Relaxed crystal structures

Y3Pd20Si6 (Fm-3m), relaxed in r2SCAN:
{"group": "Fm-3m", "cell": {"a": 12.222}, "sites": [["Y", "4a", 0, 0, 0], ["Y", "8c", 0.25, 0.25, 0.25], ["Pd", "32f", 0.3841, 0.3841, 0.3841], ["Pd", "48h", 0, 0.173, 0.173], ["Si", "24e", 0.2667, 0, 0]]}

YPd2Zn3 (P6/mmm), relaxed in r2SCAN:
{"group": "P6/mmm", "cell": {"a": 5.236, "c": 4.278}, "sites": [["Y", "1a", 0, 0, 0], ["Pd", "2c", "1/3", "2/3", 0], ["Zn", "3g", 0.5, 0, 0.5]]}

Lu5YPd4 (P4/mmm), relaxed in r2SCAN:
{"group": "P4/mmm", "cell": {"a": 3.438, "c": 18.922}, "sites": [["Y", "1a", 0, 0, 0], ["Lu", "2h", 0.5, 0.5, 0.1417], ["Pd", "2g", 0, 0, 0.2287], ["Lu", "2h", 0.5, 0.5, 0.3195], ["Pd", "2g", 0, 0, 0.4095], ["Lu", "1d", 0.5, 0.5, 0.5]]}

Lu5Y2Pd4Ag2 (I4/mmm), relaxed in r2SCAN:
{"group": "I4/mmm", "cell": {"a": 3.469, "c": 47.282}, "sites": [["Lu", "2a", 0, 0, 0], ["Lu", "4e", 0, 0, 0.0711], ["Lu", "4e", 0, 0, 0.1423], ["Y", "4e", 0, 0, 0.2218], ["Ag", "4e", 0, 0, 0.3192], ["Pd", "4e", 0, 0, 0.393], ["Pd", "4e", 0, 0, 0.4645]]}

Lu7Y2Pd6Cu (P4mm), relaxed in r2SCAN:
{"group": "P4mm", "cell": {"a": 3.438, "c": 29.205}, "sites": [["Y", "1a", 0, 0, 0], ["Y", "1b", 0.5, 0.5, 0.0985], ["Cu", "1a", 0, 0, 0.1579], ["Lu", "1b", 0.5, 0.5, 0.2134], ["Pd", "1a", 0, 0, 0.2718], ["Lu", "1b", 0.5, 0.5, 0.3294], ["Pd", "1a", 0, 0, 0.3872], ["Lu", "1b", 0.5, 0.5, 0.4456], ["Pd", "1a", 0, 0, 0.5032], ["Lu", "1b", 0.5, 0.5, 0.5619], ["Pd", "1a", 0, 0, 0.6202], ["Lu", "1b", 0.5, 0.5, 0.6784], ["Pd", "1a", 0, 0, 0.7372], ["Lu", "1b", 0.5, 0.5, 0.795], ["Pd", "1a", 0, 0, 0.8532], ["Lu", "1b", 0.5, 0.5, 0.9101]]}

YPd3Si2 (Imma), relaxed in r2SCAN:
{"group": "Imma", "cell": {"a": 7.234, "b": 9.833, "c": 5.587}, "sites": [["Y", "4e", 0, 0.25, 0.2815], ["Pd", "4d", 0.25, 0.25, 0.75], ["Pd", "8f", 0.2996, 0, 0], ["Si", "8h", 0, 0.0789, 0.8219]]}

Lu7Y2Pd6Cu (P4/mmm), relaxed in r2SCAN:
{"group": "P4/mmm", "cell": {"a": 3.439, "c": 29.407}, "sites": [["Cu", "1a", 0, 0, 0], ["Y", "2h", 0.5, 0.5, 0.0579], ["Lu", "2g", 0, 0, 0.1548], ["Pd", "2h", 0.5, 0.5, 0.2104], ["Lu", "2g", 0, 0, 0.2689], ["Pd", "2h", 0.5, 0.5, 0.3264], ["Lu", "2g", 0, 0, 0.3845], ["Pd", "2h", 0.5, 0.5, 0.4421], ["Lu", "1b", 0, 0, 0.5]]}

Lu7Y2Pd6Cu (C2/m), relaxed in r2SCAN:
{"group": "C2/m", "cell": {"a": 13.701, "b": 3.624, "c": 29.212, "beta": 97.84}, "sites": [["Lu", "4i", 0.0418, 0, 0.0602], ["Lu", "4i", 0.7754, 0, 0.0554], ["Lu", "4i", 0.8568, 0, 0.1782], ["Y", "4i", 0.5921, 0, 0.168], ["Y", "4i", 0.498, 0, 0.2727], ["Lu", "4i", 0.2324, 0, 0.2629], ["Lu", "4i", 0.3149, 0, 0.3857], ["Lu", "4i", 0.0482, 0, 0.3814], ["Lu", "4i", 0.134, 0, 0.503], ["Pd", "4i", 0.3987, 0, 0.0096], ["Pd", "4i", 0.4111, 0, 0.1086], ["Cu", "4i", 0.2219, 0, 0.129], ["Pd", "4i", 0.8715, 0, 0.3119], ["Pd", "4i", 0.6736, 0, 0.3336], ["Pd", "4i", 0.6913, 0, 0.4322], ["Pd", "4i", 0.4895, 0, 0.4506]]}

Lu7Y2Pd5Cu2 (P4mm), relaxed in r2SCAN:
{"group": "P4mm", "cell": {"a": 3.43, "c": 29.278}, "sites": [["Y", "1a", 0, 0, 0], ["Y", "1b", 0.5, 0.5, 0.0966], ["Cu", "1a", 0, 0, 0.1568], ["Lu", "1b", 0.5, 0.5, 0.2124], ["Pd", "1a", 0, 0, 0.2707], ["Lu", "1b", 0.5, 0.5, 0.3289], ["Pd", "1a", 0, 0, 0.3867], ["Lu", "1b", 0.5, 0.5, 0.4453], ["Pd", "1a", 0, 0, 0.5034], ["Lu", "1b", 0.5, 0.5, 0.5616], ["Pd", "1a", 0, 0, 0.62], ["Lu", "1b", 0.5, 0.5, 0.6781], ["Pd", "1a", 0, 0, 0.7361], ["Lu", "1b", 0.5, 0.5, 0.7946], ["Cu", "1a", 0, 0, 0.8524], ["Lu", "1b", 0.5, 0.5, 0.9078]]}
